Relaxed structures from a DFT study of these cases:
- the reaction Al(NH3)* + NH3(g) → Al(NH3)2* at a top Al atom (originally bonded to 5 F) on α-AlF3(01-12) at its fivefold site
- the reaction Al(NH3)2* + 3 F* → Al vacancy + AlF3(NH3)2(g) at a top Al atom (originally bonded to 5 F) on α-AlF3(01-12) at its fivefold site
- the reaction Al* + 3 F* → Al vacancy + AlF3(g) at a top Al atom (originally bonded to 5 F) on α-AlF3(01-12) at its fivefold site
- the reaction Al* + 3 F* + 2 NH3(g) → Al vacancy + AlF3(NH3)2(g) at a top Al atom (originally bonded to 5 F) on α-AlF3(01-12) at its fivefold site
- the vacancy left by removing a top Al atom (originally bonded to 5 F) and 3 F on α-AlF3(01-12) at its fivefold site
- the etch reaction AlF3(s) + 2 NH3(g) → AlF3(NH3)2(g) of bulk AlF3 (R-3c)
- a top Al atom (originally bonded to 5 F) carrying 1 NH3 on α-AlF3(01-12) at its fivefold site
- a top Al atom (originally bonded to 5 F) carrying 2 NH3 on α-AlF3(01-12) at its fivefold site

They can include metastable forms and reference structures, such as a clean host or a free molecule. Learned potentials proposed many of the starting structures, and made any amorphous part.

A slab (Al48F144H6N2), relaxed in r2SCAN+rVV10 with the first 56 atoms held:
200
Lattice="13.872 0 0 0.5614 13.8607 0 0 0 30" pbc="T T F"
F 6.68 0.451 6
F 13.616 0.451 6.001
F 3.353 3.916 6
F 10.285 3.914 6.001
F 6.958 7.379 6.001
F 13.898 7.383 6
F 3.633 10.847 6
F 10.57 10.849 6
F 1.965 0.369 7.363
F 8.901 0.369 7.363
F 3.991 1.794 7.396
F 10.927 1.794 7.397
F 5.574 3.834 7.363
F 12.509 3.834 7.362
F 0.663 5.26 7.395
F 7.6 5.259 7.396
F 2.246 7.3 7.363
F 9.181 7.299 7.362
F 4.272 8.725 7.396
F 11.207 8.725 7.395
F 5.854 10.765 7.363
F 12.791 10.765 7.363
F 0.944 12.19 7.396
F 7.88 12.19 7.396
Al 0.153 0.141 7.579
Al 7.089 0.141 7.579
Al 3.762 3.606 7.579
Al 10.697 3.606 7.58
Al 0.434 7.072 7.579
Al 7.37 7.071 7.579
Al 4.042 10.536 7.579
Al 10.978 10.537 7.579
Al 3.605 0.18 7.966
Al 10.541 0.18 7.967
Al 0.277 3.646 7.966
Al 7.214 3.645 7.967
Al 3.886 7.111 7.966
Al 10.822 7.111 7.965
Al 0.559 10.576 7.966
Al 7.494 10.576 7.966
F 6.93 1.913 8.076
F 13.866 1.913 8.076
F 2.002 3.298 8.083
F 8.938 3.297 8.086
F 3.603 5.378 8.076
F 10.539 5.378 8.075
F 5.611 6.763 8.085
F 12.546 6.763 8.082
F 7.211 8.843 8.075
F 14.147 8.843 8.077
F 2.283 10.227 8.084
F 9.219 10.228 8.083
F 3.883 12.308 8.076
F 10.819 12.308 8.077
F 5.891 13.693 8.084
F 12.827 13.693 8.084
F 4.125 3.332 9.421
F 11.052 3.359 9.448
F 0.817 6.799 9.419
F 7.745 6.807 9.419
F 4.424 10.265 9.424
F 11.364 10.286 9.425
F 1.094 13.729 9.43
F 8.032 13.728 9.426
F 3.301 0.599 9.62
F 10.241 0.563 9.628
F 6.879 4.081 9.603
F 13.877 4.073 9.614
F 3.568 7.539 9.614
F 10.499 7.557 9.606
F 7.18 11.003 9.615
F 14.122 10.996 9.619
F 11.233 5.507 10.83
F 5.468 0.59 10.896
F 12.406 0.58 10.915
F 0.703 1.997 10.901
F 7.603 2.012 10.868
F 2.131 4.05 10.932
F 9.043 4.079 10.868
F 4.267 5.48 10.871
F 5.733 7.533 10.873
F 12.678 7.539 10.871
F 0.955 8.935 10.883
F 7.879 8.95 10.876
F 2.415 10.982 10.879
F 9.35 10.996 10.88
F 4.563 12.403 10.884
F 11.503 12.413 10.96
Al 0.284 0.267 11.149
Al 7.227 0.278 11.14
Al 3.886 3.733 11.134
Al 0.546 7.193 11.129
Al 7.488 7.206 11.132
Al 4.166 10.666 11.138
Al 11.102 10.665 11.14
Al 10.812 3.769 11.237
Al 7.359 3.754 11.321
Al 4.022 7.205 11.343
Al 10.957 7.191 11.333
Al 0.702 10.661 11.349
Al 7.636 10.676 11.345
Al 3.754 0.272 11.353
Al 10.686 0.301 11.385
Al 0.4 3.729 11.354
F 3.503 2.032 11.628
F 10.406 2.028 11.603
F 5.597 3.413 11.578
F 12.563 3.368 11.559
F 7.08 5.52 11.609
F 14.042 5.5 11.621
F 2.269 6.885 11.614
F 9.197 6.896 11.613
F 3.779 8.969 11.623
F 10.713 8.968 11.6
F 12.823 10.341 11.617
F 5.881 10.352 11.618
F 7.389 12.438 11.621
F 14.338 12.423 11.631
F 2.565 13.8 11.624
F 9.494 13.803 11.639
F 6.942 0.746 12.888
F 13.855 0.718 12.903
F 3.639 4.208 12.879
F 10.609 4.208 12.862
F 7.167 7.691 12.871
F 14.106 7.654 12.872
F 3.85 11.134 12.88
F 10.783 11.078 12.889
F 7.64 3.472 13.045
F 11.066 0.102 13.15
F 0.74 3.459 13.103
F 4.417 6.93 13.069
F 11.339 6.987 13.065
F 1.102 10.366 13.072
F 8.022 10.39 13.069
F 4.717 13.842 13.075
F 2.146 0.595 14.423
F 4.322 2.119 14.386
F 7.833 5.634 14.416
F 2.387 7.535 14.391
F 4.54 9.063 14.421
F 6.006 11.026 14.414
F 12.953 10.965 14.396
F 1.243 12.494 14.415
F 8.176 12.53 14.378
Al 0.403 0.368 14.536
Al 7.334 0.406 14.531
Al 4.013 3.855 14.522
F 0.933 5.57 14.462
Al 0.645 7.308 14.505
Al 7.563 7.365 14.514
F 9.306 7.61 14.475
F 11.478 9.027 14.531
Al 4.263 10.801 14.522
Al 11.205 10.758 14.525
F 9.081 0.614 14.602
F 5.749 4.101 14.583
F 12.666 4.029 14.745
Al 7.558 3.858 14.844
Al 3.913 0.381 14.901
F 11.255 2.104 14.936
F 9.295 3.539 14.867
Al 0.573 3.801 14.922
Al 4.143 7.31 14.898
Al 11.066 7.256 14.874
Al 0.839 10.749 14.902
Al 7.773 10.797 14.895
Al 10.864 0.341 15.013
F 2.386 3.482 15.026
F 5.711 0.062 15.109
F 7.189 2.053 15.137
F 3.834 5.507 15.123
F 10.651 5.527 15.051
F 5.942 7.028 15.114
F 12.892 6.96 15.091
F 0.529 8.943 15.141
F 7.427 9.005 15.142
F 2.641 10.464 15.111
F 9.566 10.464 15.103
F 11.105 12.395 15.104
F 12.666 0.016 15.157
F 0.296 1.997 15.195
F 4.149 12.442 15.151
Al 10.978 3.828 15.575
F 3.633 0.825 16.484
F 7.465 4.206 16.505
F 10.878 7.532 16.536
F 3.832 7.716 16.485
F 0.532 11.164 16.486
F 7.497 11.241 16.478
F 0.586 4.198 16.574
F 10.554 0.427 16.682
H 9.901 1.995 17.042
H 12.955 4.867 16.982
N 11.942 4.828 17.14
N 9.959 3.012 17.178
H 9.006 3.391 17.187
H 11.589 5.789 17.178
H 10.327 3.12 18.115
H 11.852 4.457 18.078

A slab (Al48F144H6N2), relaxed in r2SCAN+rVV10 with the first 56 atoms held:
200
Lattice="13.872 0 0 0.5614 13.8607 0 0 0 30" pbc="T T F"
F 6.68 0.451 6
F 13.616 0.451 6.001
F 3.353 3.916 6
F 10.285 3.914 6.001
F 6.958 7.379 6.001
F 13.898 7.383 6
F 3.633 10.847 6
F 10.57 10.849 6
F 1.965 0.369 7.363
F 8.901 0.369 7.363
F 3.991 1.794 7.396
F 10.927 1.794 7.397
F 5.574 3.834 7.363
F 12.509 3.834 7.362
F 0.663 5.26 7.395
F 7.6 5.259 7.396
F 2.246 7.3 7.363
F 9.181 7.299 7.362
F 4.272 8.725 7.396
F 11.207 8.725 7.395
F 5.854 10.765 7.363
F 12.791 10.765 7.363
F 0.944 12.19 7.396
F 7.88 12.19 7.396
Al 0.153 0.141 7.579
Al 7.089 0.141 7.579
Al 3.762 3.606 7.579
Al 10.697 3.606 7.58
Al 0.434 7.072 7.579
Al 7.37 7.071 7.579
Al 4.042 10.536 7.579
Al 10.978 10.537 7.579
Al 3.605 0.18 7.966
Al 10.541 0.18 7.967
Al 0.277 3.646 7.966
Al 7.214 3.645 7.967
Al 3.886 7.111 7.966
Al 10.822 7.111 7.965
Al 0.559 10.576 7.966
Al 7.494 10.576 7.966
F 6.93 1.913 8.076
F 13.866 1.913 8.076
F 2.002 3.298 8.083
F 8.938 3.297 8.086
F 3.603 5.378 8.076
F 10.539 5.378 8.075
F 5.611 6.763 8.085
F 12.546 6.763 8.082
F 7.211 8.843 8.075
F 14.147 8.843 8.077
F 2.283 10.227 8.084
F 9.219 10.228 8.083
F 3.883 12.308 8.076
F 10.819 12.308 8.077
F 5.891 13.693 8.084
F 12.827 13.693 8.084
F 4.117 3.335 9.433
F 11.074 3.36 9.448
F 0.828 6.805 9.415
F 4.418 10.272 9.427
F 11.364 10.288 9.422
F 1.098 13.742 9.429
F 8.027 13.704 9.412
F 7.721 6.822 9.472
F 3.29 0.608 9.618
F 10.216 0.575 9.613
F 6.823 4.098 9.577
F 13.879 4.066 9.626
F 3.603 7.538 9.62
F 10.508 7.554 9.603
F 7.182 10.977 9.623
F 14.122 11.006 9.618
F 7.586 1.989 10.79
F 9.034 4.059 10.758
F 12.696 7.558 10.836
F 5.456 0.588 10.877
F 12.395 0.596 10.888
F 0.681 2.023 10.918
F 4.278 5.473 10.885
F 11.244 5.497 10.862
F 0.962 8.957 10.891
F 2.411 11.002 10.886
F 9.343 10.999 10.878
F 4.551 12.413 10.885
F 11.494 12.423 10.925
F 2.135 4.058 10.992
F 5.752 7.517 10.969
F 7.879 8.933 10.955
Al 0.272 0.287 11.14
Al 7.21 0.26 11.118
Al 3.896 3.738 11.15
Al 0.556 7.212 11.125
Al 4.161 10.67 11.143
Al 11.095 10.673 11.138
Al 7.366 3.73 11.229
Al 10.785 3.774 11.234
Al 7.51 7.187 11.249
Al 3.744 0.278 11.346
Al 10.672 0.303 11.349
Al 10.977 7.205 11.321
Al 0.386 3.753 11.382
Al 4.03 7.21 11.358
Al 0.698 10.682 11.353
Al 7.633 10.662 11.362
F 3.509 2.039 11.638
F 10.395 2.027 11.571
F 5.622 3.393 11.59
F 12.536 3.412 11.625
F 7.11 5.453 11.63
F 14.037 5.521 11.623
F 2.273 6.885 11.592
F 9.241 6.863 11.606
F 3.769 8.977 11.622
F 10.716 8.981 11.591
F 5.872 10.362 11.625
F 12.82 10.363 11.619
F 7.376 12.436 11.613
F 14.328 12.448 11.626
F 2.554 13.824 11.625
F 9.477 13.812 11.627
F 6.902 0.753 12.87
F 13.833 0.753 12.888
F 7.75 3.281 12.934
F 10.394 4.149 12.856
F 3.722 4.207 12.919
F 14.147 7.666 12.874
F 10.786 11.129 12.878
F 3.845 11.15 12.883
F 11.459 7.016 13.009
F 7.263 7.563 13.003
F 4.154 0.003 13.073
F 11.052 0.111 13.103
F 0.729 3.509 13.145
F 4.365 6.924 13.077
F 1.088 10.423 13.084
F 8.027 10.419 13.079
F 7.83 5.441 14.251
F 9.396 7.599 14.302
F 2.133 0.641 14.389
F 4.343 2.146 14.389
F 2.402 7.56 14.429
F 4.527 9.085 14.427
F 5.997 11.046 14.432
F 12.95 11.05 14.43
F 8.15 12.527 14.377
Al 0.384 0.425 14.519
Al 7.295 0.376 14.505
F 9.023 0.64 14.51
F 0.964 5.601 14.548
Al 0.666 7.351 14.521
F 11.512 9.093 14.458
Al 4.263 10.818 14.526
Al 11.201 10.819 14.521
F 1.208 12.557 14.455
Al 7.595 3.763 14.584
Al 4.028 3.867 14.574
F 11.027 2.241 14.693
F 5.827 4.059 14.808
F 12.677 4.086 14.814
Al 7.685 7.258 14.785
Al 11.097 7.311 14.8
Al 3.886 0.398 14.889
Al 10.799 0.438 14.918
F 10.779 5.532 14.877
Al 4.181 7.33 14.907
Al 0.831 10.793 14.922
Al 7.77 10.759 14.912
Al 0.584 3.86 14.977
F 5.919 6.982 15.038
F 5.69 0.097 15.126
F 12.613 0.165 15.114
F 7.186 2.076 15.124
F 2.396 3.507 15.078
F 12.919 7.012 15.074
F 0.536 8.996 15.138
F 7.456 9.015 15.123
F 2.634 10.513 15.116
F 9.586 10.505 15.12
F 4.135 12.474 15.143
F 11.083 12.481 15.088
F 0.304 2.038 15.209
F 3.863 5.5 15.155
F 9.106 3.592 15.435
Al 10.994 3.901 15.594
F 8.096 6.707 16.346
F 3.599 0.874 16.463
F 10.908 7.599 16.45
F 3.858 7.716 16.498
F 0.54 11.203 16.512
F 7.501 11.271 16.48
F 10.546 0.637 16.587
F 0.504 4.144 16.652
H 9.478 5.637 16.913
H 11.787 1.903 17.002
N 11.916 2.914 17.094
H 12.916 3.151 17.091
N 10.264 5.047 17.223
H 10.942 5.745 17.531
H 11.586 3.135 18.026
H 9.937 4.558 18.051

A slab (Al48F144H6N2), relaxed in r2SCAN+rVV10 with the first 56 atoms held:
200
Lattice="13.872 0 0 0.5614 13.8607 0 0 0 30" pbc="T T F"
F 6.68 0.451 6
F 13.616 0.451 6.001
F 3.353 3.916 6
F 10.285 3.914 6.001
F 6.958 7.379 6.001
F 13.898 7.383 6
F 3.633 10.847 6
F 10.57 10.849 6
F 1.965 0.369 7.363
F 8.901 0.369 7.363
F 3.991 1.794 7.396
F 10.927 1.794 7.397
F 5.574 3.834 7.363
F 12.509 3.834 7.362
F 0.663 5.26 7.395
F 7.6 5.259 7.396
F 2.246 7.3 7.363
F 9.181 7.299 7.362
F 4.272 8.725 7.396
F 11.207 8.725 7.395
F 5.854 10.765 7.363
F 12.791 10.765 7.363
F 0.944 12.19 7.396
F 7.88 12.19 7.396
Al 0.153 0.141 7.579
Al 7.089 0.141 7.579
Al 3.762 3.606 7.579
Al 10.697 3.606 7.58
Al 0.434 7.072 7.579
Al 7.37 7.071 7.579
Al 4.042 10.536 7.579
Al 10.978 10.537 7.579
Al 3.605 0.18 7.966
Al 10.541 0.18 7.967
Al 0.277 3.646 7.966
Al 7.214 3.645 7.967
Al 3.886 7.111 7.966
Al 10.822 7.111 7.965
Al 0.559 10.576 7.966
Al 7.494 10.576 7.966
F 6.93 1.913 8.076
F 13.866 1.913 8.076
F 2.002 3.298 8.083
F 8.938 3.297 8.086
F 3.603 5.378 8.076
F 10.539 5.378 8.075
F 5.611 6.763 8.085
F 12.546 6.763 8.082
F 7.211 8.843 8.075
F 14.147 8.843 8.077
F 2.283 10.227 8.084
F 9.219 10.228 8.083
F 3.883 12.308 8.076
F 10.819 12.308 8.077
F 5.891 13.693 8.084
F 12.827 13.693 8.084
F 4.124 3.342 9.435
F 0.825 6.808 9.409
F 7.751 6.8 9.417
F 4.423 10.262 9.426
F 11.352 10.254 9.423
F 8.035 13.721 9.411
F 11.051 3.352 9.454
F 1.079 13.77 9.477
F 3.302 0.6 9.618
F 10.231 0.615 9.604
F 13.891 4.046 9.625
F 6.882 4.073 9.612
F 3.571 7.537 9.615
F 10.479 7.599 9.587
F 7.186 10.994 9.62
F 14.117 10.985 9.619
F 9.044 4.064 10.838
F 11.241 5.523 10.761
F 12.679 7.572 10.849
F 5.468 0.585 10.854
F 12.408 0.59 10.937
F 7.612 2.011 10.876
F 4.277 5.479 10.876
F 5.741 7.523 10.873
F 0.957 8.941 10.882
F 7.881 8.94 10.89
F 2.414 10.979 10.889
F 9.346 10.97 10.904
F 4.575 12.394 10.877
F 11.475 12.392 10.852
F 0.69 2.015 11.028
F 2.135 4.06 10.99
Al 7.214 0.275 11.118
Al 0.554 7.21 11.114
Al 7.493 7.195 11.124
Al 4.163 10.668 11.141
Al 11.103 10.662 11.133
Al 3.899 3.732 11.158
Al 10.801 3.783 11.246
Al 0.286 0.27 11.255
Al 10.681 0.291 11.307
Al 7.377 3.745 11.343
Al 4.026 7.204 11.341
Al 10.961 7.191 11.266
Al 3.756 0.267 11.353
Al 0.387 3.755 11.385
Al 0.699 10.667 11.356
Al 7.627 10.67 11.354
F 3.523 2.033 11.632
F 10.416 2.02 11.641
F 5.628 3.411 11.609
F 12.537 3.413 11.584
F 7.105 5.51 11.626
F 14.012 5.539 11.573
F 2.271 6.887 11.613
F 9.216 6.89 11.594
F 3.783 8.966 11.619
F 10.723 8.956 11.635
F 5.88 10.343 11.626
F 12.809 10.34 11.619
F 7.39 12.432 11.623
F 14.319 12.404 11.629
F 2.585 13.78 11.62
F 9.484 13.798 11.581
F 10.533 4.359 12.824
F 6.9 0.754 12.853
F 3.713 4.227 12.904
F 14.112 7.646 12.874
F 7.181 7.658 12.869
F 3.853 11.126 12.889
F 10.779 11.087 12.908
F 0.032 0.606 13.013
F 11.398 6.943 13.014
F 11.619 13.702 12.991
F 7.744 3.494 13.094
F 0.654 3.675 13.149
F 4.428 6.942 13.065
F 1.071 10.335 13.077
F 8.008 10.386 13.091
F 4.764 13.83 13.053
F 2.202 0.64 14.348
F 9.08 0.564 14.288
F 11.396 2.013 14.257
F 4.356 2.139 14.348
F 9.372 7.68 14.273
F 2.404 7.528 14.404
F 4.539 9.069 14.424
F 12.903 11.026 14.394
F 1.246 12.445 14.373
F 8.155 12.519 14.415
Al 7.323 0.4 14.477
F 7.998 5.629 14.528
Al 7.619 7.343 14.497
Al 0.662 7.361 14.516
Al 4.242 10.815 14.54
F 6 11 14.457
Al 4.077 3.858 14.554
F 0.854 5.633 14.625
Al 11.181 10.881 14.564
Al 10.85 0.366 14.695
F 5.85 4.063 14.696
Al 11.111 7.37 14.685
Al 0.473 0.333 14.795
F 11.442 9.105 14.756
Al 3.895 0.41 14.886
Al 7.732 3.805 14.914
Al 4.18 7.315 14.893
Al 0.836 10.799 14.911
Al 7.749 10.789 14.916
F 0.217 2.128 14.968
F 9.522 3.444 15.014
F 2.405 3.563 15.027
Al 0.544 3.858 14.996
F 5.719 0.088 15.079
F 12.472 4.087 15.093
F 3.913 5.52 15.128
F 5.997 7.015 15.077
F 12.845 7.082 15.053
F 0.529 8.975 15.139
F 2.634 10.463 15.144
F 9.559 10.524 15.126
F 13.092 13.85 15.066
F 7.326 2.013 15.164
F 7.51 8.965 15.169
F 4.156 12.457 15.151
F 11.021 12.508 15.221
Al 11.188 2.97 15.781
F 10.625 6.601 16.085
F 10.424 1.235 16.219
F 0.692 0.207 16.463
F 3.728 0.894 16.469
F 3.893 7.713 16.486
F 14.301 11.099 16.496
F 7.506 11.189 16.516
F 7.671 4.152 16.574
F 0.57 4.148 16.669
H 13.11 1.438 16.882
H 10.621 5.086 16.985
N 12.543 2.259 17.128
N 10.462 4.106 17.239
H 9.439 4.016 17.282
H 13.243 2.977 17.351
H 12.069 1.99 17.985
H 10.834 3.983 18.174

A slab (Al48F144H6N2), relaxed in r2SCAN+rVV10 with the first 56 atoms held:
200
Lattice="13.872 0 0 0.5614 13.8607 0 0 0 30" pbc="T T F"
F 6.68 0.451 6
F 13.616 0.451 6.001
F 3.353 3.916 6
F 10.285 3.914 6.001
F 6.958 7.379 6.001
F 13.898 7.383 6
F 3.633 10.847 6
F 10.57 10.849 6
F 1.965 0.369 7.363
F 8.901 0.369 7.363
F 3.991 1.794 7.396
F 10.927 1.794 7.397
F 5.574 3.834 7.363
F 12.509 3.834 7.362
F 0.663 5.26 7.395
F 7.6 5.259 7.396
F 2.246 7.3 7.363
F 9.181 7.299 7.362
F 4.272 8.725 7.396
F 11.207 8.725 7.395
F 5.854 10.765 7.363
F 12.791 10.765 7.363
F 0.944 12.19 7.396
F 7.88 12.19 7.396
Al 0.153 0.141 7.579
Al 7.089 0.141 7.579
Al 3.762 3.606 7.579
Al 10.697 3.606 7.58
Al 0.434 7.072 7.579
Al 7.37 7.071 7.579
Al 4.042 10.536 7.579
Al 10.978 10.537 7.579
Al 3.605 0.18 7.966
Al 10.541 0.18 7.967
Al 0.277 3.646 7.966
Al 7.214 3.645 7.967
Al 3.886 7.111 7.966
Al 10.822 7.111 7.965
Al 0.559 10.576 7.966
Al 7.494 10.576 7.966
F 6.93 1.913 8.076
F 13.866 1.913 8.076
F 2.002 3.298 8.083
F 8.938 3.297 8.086
F 3.603 5.378 8.076
F 10.539 5.378 8.075
F 5.611 6.763 8.085
F 12.546 6.763 8.082
F 7.211 8.843 8.075
F 14.147 8.843 8.077
F 2.283 10.227 8.084
F 9.219 10.228 8.083
F 3.883 12.308 8.076
F 10.819 12.308 8.077
F 5.891 13.693 8.084
F 12.827 13.693 8.084
F 4.116 3.339 9.427
F 11.054 3.356 9.448
F 0.809 6.804 9.426
F 7.746 6.809 9.415
F 4.417 10.267 9.427
F 11.362 10.264 9.424
F 1.121 13.722 9.416
F 8.013 13.753 9.472
F 3.326 0.597 9.628
F 10.208 0.618 9.589
F 6.873 4.065 9.603
F 13.875 4.076 9.613
F 3.56 7.536 9.615
F 10.505 7.557 9.613
F 7.186 10.997 9.618
F 14.117 10.994 9.62
F 12.427 0.588 10.814
F 9.047 4.068 10.85
F 11.226 5.508 10.848
F 0.708 2.002 10.899
F 7.608 2.007 10.933
F 2.119 4.053 10.946
F 4.254 5.483 10.882
F 5.722 7.537 10.873
F 12.67 7.541 10.889
F 0.941 8.94 10.902
F 7.88 8.948 10.867
F 2.407 10.984 10.888
F 9.357 10.99 10.891
F 4.564 12.403 10.894
F 11.517 12.401 10.859
F 5.482 0.598 10.97
Al 0.297 0.271 11.125
Al 3.88 3.734 11.145
Al 0.538 7.194 11.137
Al 7.481 7.211 11.126
Al 4.166 10.668 11.144
Al 11.1 10.666 11.136
Al 7.239 0.272 11.25
Al 10.805 3.765 11.232
Al 10.7 0.289 11.262
Al 7.355 3.754 11.315
Al 4.013 7.209 11.348
Al 10.948 7.194 11.349
Al 3.769 0.274 11.371
Al 0.392 3.732 11.355
Al 0.695 10.669 11.352
Al 7.635 10.671 11.355
F 12.558 3.362 11.546
F 3.493 2.036 11.635
F 10.443 1.999 11.612
F 5.589 3.428 11.59
F 7.076 5.527 11.58
F 14.033 5.5 11.629
F 2.257 6.89 11.62
F 9.192 6.904 11.619
F 3.767 8.971 11.623
F 10.716 8.978 11.629
F 5.877 10.34 11.619
F 12.814 10.357 11.627
F 7.392 12.415 11.638
F 14.33 12.435 11.624
F 2.566 13.801 11.618
F 9.546 13.765 11.606
F 13.849 0.724 12.887
F 3.6 4.213 12.886
F 10.609 4.177 12.863
F 14.091 7.646 12.887
F 7.156 7.7 12.862
F 3.83 11.127 12.884
F 10.809 11.151 12.908
F 7.032 0.66 13.006
F 7.672 3.54 13.021
F 11.828 13.852 12.962
F 0.67 3.451 13.126
F 4.392 6.937 13.081
F 11.322 6.987 13.091
F 1.059 10.385 13.089
F 8.046 10.362 13.069
F 4.708 13.842 13.09
F 9.253 0.691 14.198
F 2.157 0.593 14.402
F 4.293 2.144 14.419
F 7.839 5.659 14.371
F 2.353 7.501 14.425
F 4.517 9.064 14.438
F 5.997 11.026 14.362
F 1.232 12.494 14.435
F 8.217 12.496 14.361
Al 0.436 0.363 14.51
Al 3.983 3.868 14.53
F 5.717 4.159 14.53
F 0.833 5.548 14.486
Al 0.613 7.302 14.522
Al 7.55 7.382 14.507
F 9.302 7.614 14.499
Al 4.262 10.808 14.525
F 12.917 11.023 14.463
Al 10.889 0.311 14.638
F 11.455 9.055 14.552
Al 11.179 10.791 14.552
Al 7.463 0.39 14.797
Al 7.53 3.889 14.804
F 12.546 3.864 14.822
Al 3.96 0.381 14.919
F 9.304 3.538 14.86
Al 0.51 3.778 14.944
Al 4.131 7.31 14.914
Al 11.044 7.259 14.904
Al 0.834 10.747 14.921
Al 7.755 10.834 14.89
F 7.177 2.155 15.024
F 2.334 3.515 15.04
F 12.628 0.013 15.08
F 5.712 0.081 15.12
F 3.804 5.513 15.148
F 10.663 5.513 15.11
F 5.934 7.034 15.115
F 12.864 6.981 15.125
F 0.504 8.952 15.142
F 7.428 9.018 15.123
F 2.628 10.468 15.112
F 0.286 1.959 15.221
F 9.576 10.516 15.162
F 4.148 12.436 15.165
F 11.089 12.517 15.177
F 11.156 1.899 15.324
Al 10.874 3.792 15.676
F 8.182 0.279 16.344
F 3.58 0.821 16.485
F 7.446 4.313 16.454
F 3.819 7.717 16.5
F 0.525 11.166 16.507
F 7.416 11.189 16.479
F 0.47 4.173 16.599
F 10.866 7.526 16.57
H 9.238 2.07 16.9
H 12.822 4.658 17.118
N 9.693 2.934 17.214
N 11.798 4.689 17.246
H 11.52 5.676 17.252
H 8.899 3.567 17.366
H 10.094 2.717 18.12
H 11.623 4.337 18.179
